Relaxed structures from a DFT study of one H2 molecule in amorphous SiO2 of low density

They can include metastable forms, forms that only their symmetry keeps from distorting, and reference structures, such as a clean host or a free molecule. Many lattices were held, and may come from another functional. Learned potentials proposed many of the starting structures, and made any amorphous part.

A cell of the film with one added H2 (2 H, 72 O and 36 Si atoms), relaxed in r2SCAN+rVV10:
110
Lattice="12.318 -0.1508 -0.2036 -0.1481 12.188 0.2682 -0.2065 0.2695 12.4608" pbc="T T T"
O 3.643 2.739 0.291
O 5.893 11.695 0.324
Si 11.797 1.92 0.431
O 5.244 9.142 0.435
O 9.3 11.187 0.506
Si 12.057 7.125 0.583
O 1.083 2.341 0.729
O 6.147 2.005 0.828
O 10.897 3.177 0.84
O 3.441 11.025 0.825
Si 5.078 3.225 0.862
Si 10.457 4.703 1.012
O 11.823 5.584 1.025
Si 4.281 7.983 1.041
Si 10.828 11.341 1.052
O 11.315 0.652 1.338
O 5.174 6.955 1.874
O 0.009 8.109 2.116
O 3.237 8.729 2.051
Si 2.861 10.312 2.156
O 11.067 10.252 2.217
O 1.264 10.46 2.168
O 4.946 3.702 2.384
O 9.616 4.836 2.376
O 7.564 6.511 2.846
Si 0.081 9.554 2.791
Si 6.022 6.87 3.236
Si 8.426 5.225 3.368
O 7.378 3.985 3.535
O 3.431 10.985 3.506
Si 5.758 4.066 3.73
O 5.437 5.619 4.109
O 5.928 8.241 4.096
O 0.36 9.243 4.343
O 3.532 1.006 4.665
O 9.095 5.643 4.782
O 5.272 3.058 4.869
Si 3.097 11.608 4.965
O 1.553 11.296 5.412
Si 4.298 2.047 5.642
O 9.971 8.071 5.587
Si 6.352 8.496 5.651
Si 0.973 9.799 5.73
Si 8.976 6.799 5.886
O 7.076 9.932 5.857
O 7.434 7.332 6
O 4.036 10.852 6.06
O 2.263 8.955 6.3
O 9.596 10.547 6.449
O 3.199 2.929 6.453
O 4.982 8.463 6.548
O 7.692 0.134 6.621
O 5.204 1.136 6.612
O 12.048 9.584 6.558
Si 10.481 9.194 6.671
Si 3.73 9.463 6.855
Si 8.047 10.77 6.857
H 4.952 5.444 7.106
O 9.44 6.184 7.324
Si 6.435 0.663 7.515
H 5.563 5.376 7.528
Si 2.907 3.025 8.038
O 10.185 8.541 8.137
O 3.636 9.699 8.449
O 7.925 10.214 8.38
O 1.886 1.848 8.454
O 6.815 1.922 8.477
O 2.268 4.443 8.525
Si 9.39 7.192 8.596
O 4.323 2.792 8.771
O 5.828 11.613 8.759
O 7.799 7.394 8.865
Si 5.755 2.636 9.477
Si 6.786 10.514 9.491
O 2.189 11.603 9.536
Si 1.611 0.797 9.64
O 0.029 0.44 9.664
Si 3.075 10.301 9.838
O 6.136 9.092 9.912
O 6.318 4.074 9.974
Si 2.385 5.019 10.045
O 10.018 6.67 9.989
O 1.883 6.545 10.198
Si 6.963 7.736 10.204
O 3.931 5 10.424
O 9.643 12.256 10.48
O 5.916 6.61 10.619
O 2.208 9.147 10.571
Si 11.316 0.349 10.674
O 5.465 1.708 10.771
Si 5.446 5.113 10.881
O 4.23 10.822 10.854
O 7.413 11.055 10.868
O 2.069 1.434 11.075
O 1.623 4.035 11.089
O 11.317 1.837 11.329
Si 2.046 7.721 11.304
O 8.069 7.808 11.398
Si 9.459 6.98 11.493
Si 8.467 12.033 11.58
O 7.861 1.226 11.721
Si 2.011 2.761 12.032
Si 6.285 1.261 12.091
O 11.536 11.473 12.145
O 0.736 7.725 12.218
O 9.323 5.551 12.261
O 3.314 7.47 12.301
O 10.496 7.909 12.312
O 5.501 4.705 12.442
Si 4.559 10.888 12.43

A cell of the film with one added H2 (2 H, 72 O and 36 Si atoms), relaxed in r2SCAN+rVV10:
110
Lattice="12.318 -0.1508 -0.2036 -0.1481 12.188 0.2682 -0.2065 0.2695 12.4608" pbc="T T T"
O 3.63 2.747 0.297
O 5.882 11.703 0.323
Si 11.784 1.929 0.435
O 5.235 9.149 0.438
O 9.289 11.202 0.506
Si 12.048 7.13 0.588
O 1.07 2.352 0.731
O 6.133 2.01 0.824
O 10.882 3.183 0.844
O 3.431 11.033 0.828
Si 5.066 3.232 0.866
Si 10.446 4.71 1.019
O 11.814 5.588 1.027
Si 4.273 7.989 1.045
Si 10.818 11.349 1.052
O 11.308 0.659 1.341
O 5.166 6.962 1.878
O -0.001 8.113 2.122
O 3.228 8.735 2.053
Si 2.849 10.318 2.156
O 11.055 10.257 2.215
O 1.252 10.464 2.162
O 4.937 3.7 2.39
O 9.611 4.844 2.386
Si 0.069 9.56 2.791
O 7.556 6.515 2.852
Si 6.014 6.873 3.241
H 6.163 0.356 3.309
Si 8.417 5.229 3.375
O 7.37 3.987 3.538
O 3.414 10.992 3.507
Si 5.75 4.068 3.735
H 6.586 0.254 3.914
O 5.429 5.621 4.111
O 5.918 8.243 4.102
O 0.35 9.255 4.344
O 3.518 1.012 4.668
O 9.082 5.645 4.793
O 5.264 3.066 4.879
Si 3.088 11.614 4.967
O 1.544 11.303 5.419
Si 4.286 2.051 5.644
O 9.954 8.075 5.594
Si 6.339 8.496 5.658
Si 0.963 9.806 5.732
Si 8.963 6.801 5.896
O 7.066 9.931 5.865
O 7.418 7.329 6.01
O 4.028 10.855 6.059
O 2.251 8.961 6.302
O 3.184 2.933 6.452
O 9.585 10.553 6.453
O 7.675 0.136 6.619
O 5.189 1.14 6.618
O 4.969 8.463 6.555
O 12.036 9.589 6.559
Si 10.469 9.199 6.675
Si 3.719 9.467 6.857
Si 8.036 10.773 6.862
O 9.432 6.19 7.334
Si 6.422 0.667 7.517
Si 2.899 3.036 8.037
O 10.179 8.549 8.143
O 7.916 10.222 8.387
O 1.886 1.857 8.463
O 6.807 1.926 8.478
O 2.259 4.453 8.526
O 3.624 9.708 8.451
Si 9.383 7.2 8.604
O 4.324 2.819 8.759
O 5.817 11.618 8.762
O 7.793 7.407 8.873
Si 5.748 2.646 9.476
Si 6.775 10.52 9.495
O 2.176 11.609 9.541
Si 1.602 0.805 9.646
O 0.019 0.454 9.665
Si 3.064 10.307 9.84
O 6.125 9.098 9.918
O 6.312 4.08 9.982
Si 2.377 5.026 10.047
O 10.009 6.679 9.999
O 1.872 6.551 10.204
Si 6.955 7.745 10.211
O 3.923 5.009 10.424
O 9.632 12.266 10.479
O 5.909 6.617 10.625
O 2.198 9.153 10.574
Si 11.304 0.359 10.675
O 5.447 1.715 10.766
Si 5.438 5.12 10.886
O 4.219 10.828 10.856
O 7.403 11.062 10.871
O 2.058 1.439 11.082
O 1.615 4.04 11.09
O 11.304 1.847 11.332
Si 2.037 7.728 11.309
O 8.059 7.818 11.407
Si 9.448 6.989 11.502
Si 8.456 12.044 11.579
O 7.846 1.236 11.715
Si 1.999 2.768 12.036
Si 6.271 1.268 12.085
O 11.525 11.482 12.144
O 0.727 7.733 12.224
O 9.309 5.561 12.271
O 3.305 7.477 12.304
O 10.487 7.917 12.319
O 5.487 4.712 12.447
Si 4.549 10.894 12.431

A cell of the film with one added H2 (2 H, 72 O and 36 Si atoms), relaxed in r2SCAN+rVV10:
110
Lattice="12.318 -0.1508 -0.2036 -0.1481 12.188 0.2682 -0.2065 0.2695 12.4608" pbc="T T T"
O 3.633 2.755 0.297
O 5.881 11.71 0.325
Si 11.789 1.933 0.442
O 5.237 9.155 0.441
O 9.294 11.208 0.511
Si 12.051 7.131 0.592
O 1.074 2.359 0.736
O 6.135 2.017 0.832
O 3.432 11.036 0.834
Si 5.068 3.239 0.868
O 10.885 3.185 0.857
Si 10.449 4.712 1.026
O 11.817 5.59 1.033
Si 4.277 7.994 1.048
Si 10.824 11.352 1.055
O 11.316 0.661 1.347
O 5.171 6.968 1.881
O 0.005 8.115 2.125
O 3.232 8.738 2.058
Si 2.853 10.32 2.163
O 11.06 10.258 2.215
O 1.257 10.467 2.173
O 4.936 3.715 2.39
O 9.613 4.851 2.392
Si 0.073 9.561 2.797
O 7.559 6.523 2.861
Si 6.015 6.88 3.247
Si 8.418 5.235 3.381
O 7.369 3.993 3.538
O 3.422 10.992 3.515
Si 5.75 4.075 3.735
O 5.43 5.627 4.116
O 5.917 8.25 4.108
O 0.348 9.255 4.35
O 3.526 1.012 4.672
O 9.082 5.646 4.8
O 5.266 3.064 4.873
Si 3.089 11.614 4.973
O 1.545 11.304 5.421
Si 4.29 2.055 5.647
O 9.954 8.075 5.6
Si 6.338 8.501 5.665
Si 0.962 9.808 5.738
Si 8.96 6.804 5.902
O 7.063 9.935 5.874
O 7.416 7.333 6.014
O 4.028 10.858 6.067
O 2.25 8.964 6.31
O 3.19 2.937 6.454
O 9.585 10.551 6.457
O 7.683 0.141 6.627
O 5.198 1.148 6.62
O 4.968 8.465 6.561
O 12.036 9.596 6.564
Si 10.471 9.198 6.68
Si 3.719 9.47 6.865
Si 8.038 10.777 6.868
H -0.048 6.35 7.14
O 9.424 6.19 7.34
H 0.443 6.824 7.439
Si 6.429 0.674 7.522
Si 2.906 3.039 8.04
O 10.18 8.549 8.148
O 7.919 10.226 8.393
O 1.893 1.859 8.464
O 6.814 1.933 8.484
O 2.264 4.455 8.529
O 3.624 9.71 8.458
Si 9.384 7.201 8.609
O 4.331 2.823 8.761
O 5.821 11.626 8.769
O 7.794 7.413 8.879
Si 5.755 2.655 9.48
Si 6.779 10.527 9.502
O 2.172 11.612 9.546
Si 1.603 0.811 9.648
O 0.018 0.466 9.666
Si 3.062 10.312 9.847
O 6.129 9.106 9.926
O 6.317 4.091 9.981
Si 2.379 5.031 10.049
O 10.01 6.678 10.004
O 1.878 6.557 10.203
Si 6.957 7.751 10.217
O 3.926 5.011 10.428
O 9.633 12.278 10.485
O 5.906 6.626 10.629
O 2.197 9.158 10.58
Si 11.306 0.368 10.679
O 5.453 1.728 10.773
Si 5.441 5.127 10.887
O 4.217 10.835 10.861
O 7.407 11.07 10.878
O 2.059 1.446 11.085
O 1.616 4.048 11.093
O 11.307 1.854 11.34
Si 2.039 7.73 11.312
O 8.061 7.818 11.414
Si 9.45 6.989 11.507
Si 8.459 12.052 11.586
O 7.849 1.243 11.726
Si 2.001 2.776 12.038
Si 6.273 1.276 12.092
O 11.528 11.488 12.145
O 0.729 7.73 12.226
O 9.313 5.56 12.276
O 3.308 7.481 12.308
O 10.489 7.917 12.324
O 5.493 4.718 12.448
Si 4.549 10.9 12.436

A cell of the film with one added H2 (2 H, 72 O and 36 Si atoms), relaxed in r2SCAN+rVV10:
110
Lattice="12.318 -0.1508 -0.2036 -0.1481 12.188 0.2682 -0.2065 0.2695 12.4608" pbc="T T T"
O 3.633 2.753 0.289
O 5.879 11.709 0.317
Si 11.788 1.932 0.431
O 5.237 9.154 0.435
O 9.291 11.208 0.504
Si 12.049 7.132 0.582
O 1.074 2.357 0.727
O 6.136 2.018 0.819
O 10.885 3.185 0.841
O 3.43 11.034 0.825
Si 5.068 3.239 0.859
Si 10.447 4.711 1.013
O 11.814 5.591 1.024
Si 4.275 7.992 1.039
Si 10.821 11.352 1.049
O 11.313 0.662 1.339
O 5.168 6.965 1.873
O 3.228 8.735 2.047
O -0.002 8.116 2.116
Si 2.851 10.318 2.154
O 11.057 10.261 2.212
O 1.255 10.466 2.166
O 4.938 3.713 2.381
O 9.608 4.845 2.378
O 7.556 6.519 2.849
Si 0.07 9.562 2.79
Si 6.014 6.878 3.237
Si 8.418 5.232 3.37
O 7.369 3.992 3.537
O 3.422 10.989 3.506
Si 5.749 4.074 3.728
O 5.428 5.626 4.107
O 5.917 8.249 4.098
O 0.349 9.25 4.342
O 3.523 1.009 4.662
O 9.088 5.649 4.785
O 5.261 3.064 4.865
Si 3.088 11.611 4.964
O 1.544 11.299 5.411
Si 4.286 2.053 5.638
O 9.951 8.08 5.587
Si 6.341 8.5 5.654
Si 0.964 9.802 5.73
Si 8.963 6.804 5.889
O 7.068 9.933 5.862
O 7.418 7.33 6.002
H 0.01 6.512 6.113
O 4.03 10.857 6.058
O 2.255 8.961 6.299
O 3.185 2.934 6.446
O 9.588 10.555 6.449
O 7.681 0.141 6.616
O 5.196 1.146 6.61
O 4.972 8.465 6.552
O 12.037 9.592 6.556
Si 10.471 9.2 6.67
H 0.361 6.53 6.771
Si 3.722 9.469 6.855
Si 8.039 10.777 6.857
O 9.428 6.191 7.327
Si 6.427 0.673 7.512
Si 2.902 3.039 8.031
O 10.18 8.548 8.137
O 3.626 9.708 8.449
O 7.919 10.226 8.382
O 1.889 1.861 8.46
O 6.811 1.933 8.473
O 2.26 4.457 8.519
Si 9.383 7.2 8.596
O 4.327 2.825 8.752
O 5.82 11.625 8.759
O 7.793 7.411 8.866
Si 5.752 2.653 9.47
Si 6.778 10.526 9.491
O 2.178 11.612 9.535
Si 1.604 0.808 9.642
O 0.021 0.457 9.661
Si 3.064 10.31 9.837
O 6.129 9.105 9.914
O 6.315 4.088 9.974
Si 2.378 5.03 10.04
O 10.009 6.677 9.99
O 1.873 6.554 10.197
Si 6.957 7.75 10.204
O 3.925 5.013 10.415
O 9.634 12.272 10.477
O 5.907 6.624 10.618
O 2.195 9.157 10.57
Si 11.307 0.363 10.672
O 5.451 1.723 10.761
Si 5.44 5.126 10.878
O 4.218 10.831 10.853
O 7.406 11.067 10.868
O 2.06 1.441 11.079
O 1.617 4.043 11.083
O 11.308 1.85 11.329
Si 2.038 7.73 11.303
O 8.061 7.818 11.4
Si 9.45 6.989 11.494
Si 8.458 12.049 11.577
O 7.848 1.24 11.713
Si 2.002 2.772 12.03
Si 6.272 1.275 12.081
O 11.527 11.485 12.141
O 0.731 7.732 12.221
O 9.312 5.561 12.263
O 3.309 7.481 12.297
O 10.49 7.917 12.31
O 5.489 4.72 12.439
Si 4.548 10.898 12.428

A cell of the film with one added H2 (2 H, 72 O and 36 Si atoms), relaxed in r2SCAN+rVV10:
110
Lattice="12.318 -0.1508 -0.2036 -0.1481 12.188 0.2682 -0.2065 0.2695 12.4608" pbc="T T T"
O 3.64 2.741 0.277
O 5.892 11.695 0.306
Si 11.797 1.921 0.419
O 5.244 9.142 0.422
O 9.298 11.198 0.487
Si 12.06 7.122 0.569
O 1.082 2.345 0.715
O 6.142 2.004 0.813
Si 5.075 3.225 0.85
O 10.894 3.175 0.832
O 3.441 11.025 0.81
Si 10.46 4.702 0.999
O 11.828 5.58 1.008
Si 4.281 7.982 1.027
Si 10.828 11.342 1.032
O 11.32 0.65 1.324
O 5.17 6.954 1.862
O 3.235 8.728 2.035
O 0.009 8.106 2.103
Si 2.858 10.312 2.139
O 1.262 10.459 2.147
O 11.064 10.248 2.193
O 4.942 3.7 2.373
O 9.62 4.844 2.362
O 7.563 6.513 2.83
Si 0.079 9.553 2.772
Si 6.021 6.868 3.223
Si 8.426 5.227 3.351
O 7.379 3.985 3.508
O 3.426 10.984 3.491
Si 5.761 4.063 3.714
O 5.441 5.615 4.096
O 5.924 8.238 4.084
O 0.358 9.249 4.325
O 3.536 1.004 4.65
O 9.091 5.646 4.767
O 5.281 3.053 4.855
Si 3.097 11.606 4.95
O 1.552 11.298 5.4
Si 4.3 2.046 5.627
O 9.962 8.073 5.573
Si 6.346 8.491 5.64
Si 0.971 9.801 5.714
O 7.073 9.925 5.846
Si 8.971 6.799 5.873
O 7.426 7.325 5.991
O 4.036 10.848 6.043
H 8.783 2.592 6.064
H 8.834 3.278 6.35
O 2.258 8.955 6.284
O 3.199 2.929 6.433
O 9.592 10.548 6.436
O 4.976 8.456 6.537
O 12.044 9.585 6.54
O 7.685 0.129 6.605
O 5.201 1.136 6.603
Si 10.477 9.195 6.656
Si 3.726 9.46 6.84
Si 8.043 10.766 6.844
O 9.439 6.183 7.309
Si 6.432 0.66 7.504
Si 2.911 3.029 8.019
O 10.187 8.541 8.122
O 1.898 1.849 8.442
O 3.632 9.7 8.434
O 7.924 10.211 8.368
O 6.816 1.913 8.472
O 2.27 4.445 8.509
Si 9.391 7.191 8.582
O 4.335 2.811 8.743
O 5.825 11.607 8.744
O 7.801 7.397 8.853
Si 5.757 2.638 9.464
Si 6.784 10.512 9.478
O 2.185 11.603 9.524
O 0.027 0.451 9.645
Si 1.611 0.8 9.626
Si 3.073 10.301 9.824
O 6.137 9.09 9.903
O 6.322 4.072 9.966
Si 2.387 5.019 10.029
O 10.021 6.669 9.974
O 1.884 6.545 10.183
Si 6.966 7.735 10.193
O 3.933 5 10.408
O 9.64 12.266 10.462
O 5.918 6.609 10.608
O 2.206 9.147 10.557
Si 11.313 0.356 10.656
O 5.452 1.712 10.757
O 4.228 10.82 10.839
Si 5.448 5.112 10.87
O 7.413 11.058 10.851
O 2.067 1.434 11.063
O 1.624 4.036 11.073
O 11.316 1.842 11.316
Si 2.047 7.721 11.29
O 8.072 7.806 11.386
Si 9.462 6.977 11.479
Si 8.464 12.041 11.561
O 7.853 1.231 11.7
Si 2.009 2.763 12.018
Si 6.278 1.262 12.073
O 11.533 11.476 12.123
O 9.326 5.548 12.246
O 0.739 7.725 12.205
O 3.316 7.47 12.285
O 10.499 7.906 12.298
O 5.498 4.705 12.431
Si 4.558 10.887 12.415

A cell of the film with one added H2 (2 H, 72 O and 36 Si atoms), relaxed in r2SCAN+rVV10:
110
Lattice="12.318 -0.1508 -0.2036 -0.1481 12.188 0.2682 -0.2065 0.2695 12.4608" pbc="T T T"
O 3.626 2.749 0.29
O 5.874 11.704 0.318
Si 11.781 1.928 0.434
O 5.229 9.149 0.437
O 9.285 11.204 0.505
Si 12.042 7.128 0.585
O 1.066 2.353 0.73
O 6.128 2.013 0.822
O 10.878 3.181 0.845
O 3.425 11.03 0.826
Si 5.06 3.234 0.861
Si 10.441 4.708 1.017
O 11.808 5.587 1.027
Si 4.268 7.988 1.042
Si 10.814 11.349 1.049
O 11.306 0.657 1.341
O 5.16 6.961 1.876
O -0.006 8.112 2.119
O 3.221 8.732 2.05
Si 2.844 10.316 2.155
O 11.05 10.255 2.211
O 1.248 10.464 2.166
O 4.928 3.706 2.385
O 9.603 4.843 2.382
Si 0.064 9.559 2.79
O 7.549 6.515 2.853
Si 6.006 6.872 3.24
Si 8.411 5.227 3.373
O 7.36 3.988 3.532
O 3.414 10.987 3.507
Si 5.742 4.068 3.73
O 5.421 5.62 4.11
O 5.91 8.242 4.102
O 0.341 9.251 4.343
O 3.518 1.006 4.664
O 9.077 5.646 4.789
O 5.259 3.057 4.869
Si 3.082 11.609 4.966
H 9.435 2.327 5.272
O 1.537 11.3 5.415
H 9.853 2.913 5.459
Si 4.28 2.049 5.641
O 9.946 8.075 5.591
Si 6.331 8.494 5.658
Si 0.955 9.803 5.73
Si 8.956 6.801 5.893
O 7.057 9.928 5.865
O 7.41 7.326 6.008
O 4.021 10.851 6.059
O 2.243 8.958 6.301
O 3.18 2.932 6.447
O 9.577 10.552 6.449
O 7.669 0.136 6.616
O 5.183 1.14 6.616
O 4.961 8.459 6.554
O 12.028 9.589 6.557
Si 10.461 9.199 6.672
Si 3.711 9.463 6.857
Si 8.028 10.772 6.859
O 9.426 6.19 7.33
Si 6.418 0.669 7.515
Si 2.895 3.036 8.033
O 10.171 8.548 8.14
O 7.911 10.223 8.384
O 1.883 1.856 8.46
O 6.803 1.928 8.475
O 2.253 4.452 8.522
O 3.616 9.704 8.451
Si 9.376 7.199 8.601
O 4.321 2.821 8.754
O 5.812 11.62 8.762
O 7.786 7.407 8.869
Si 5.745 2.649 9.473
Si 6.77 10.522 9.494
O 2.17 11.608 9.538
Si 1.596 0.805 9.643
O 0.013 0.456 9.661
Si 3.056 10.306 9.839
O 6.121 9.1 9.917
O 6.308 4.083 9.978
Si 2.371 5.026 10.043
O 10.003 6.677 9.994
O 1.868 6.551 10.199
Si 6.949 7.745 10.208
O 3.918 5.007 10.419
O 9.626 12.269 10.478
O 5.9 6.619 10.621
O 2.189 9.153 10.574
Si 11.299 0.361 10.672
O 5.443 1.719 10.763
Si 5.432 5.121 10.882
O 4.211 10.827 10.854
O 7.399 11.063 10.87
O 2.052 1.439 11.079
O 1.609 4.04 11.085
O 11.3 1.847 11.332
Si 2.031 7.726 11.306
O 8.054 7.814 11.404
Si 9.443 6.986 11.498
Si 8.451 12.046 11.578
O 7.84 1.237 11.714
Si 1.994 2.769 12.032
Si 6.264 1.27 12.083
O 11.519 11.482 12.14
O 0.722 7.727 12.221
O 9.306 5.557 12.267
O 3.301 7.476 12.3
O 10.482 7.914 12.316
O 5.482 4.715 12.443
Si 4.542 10.894 12.429
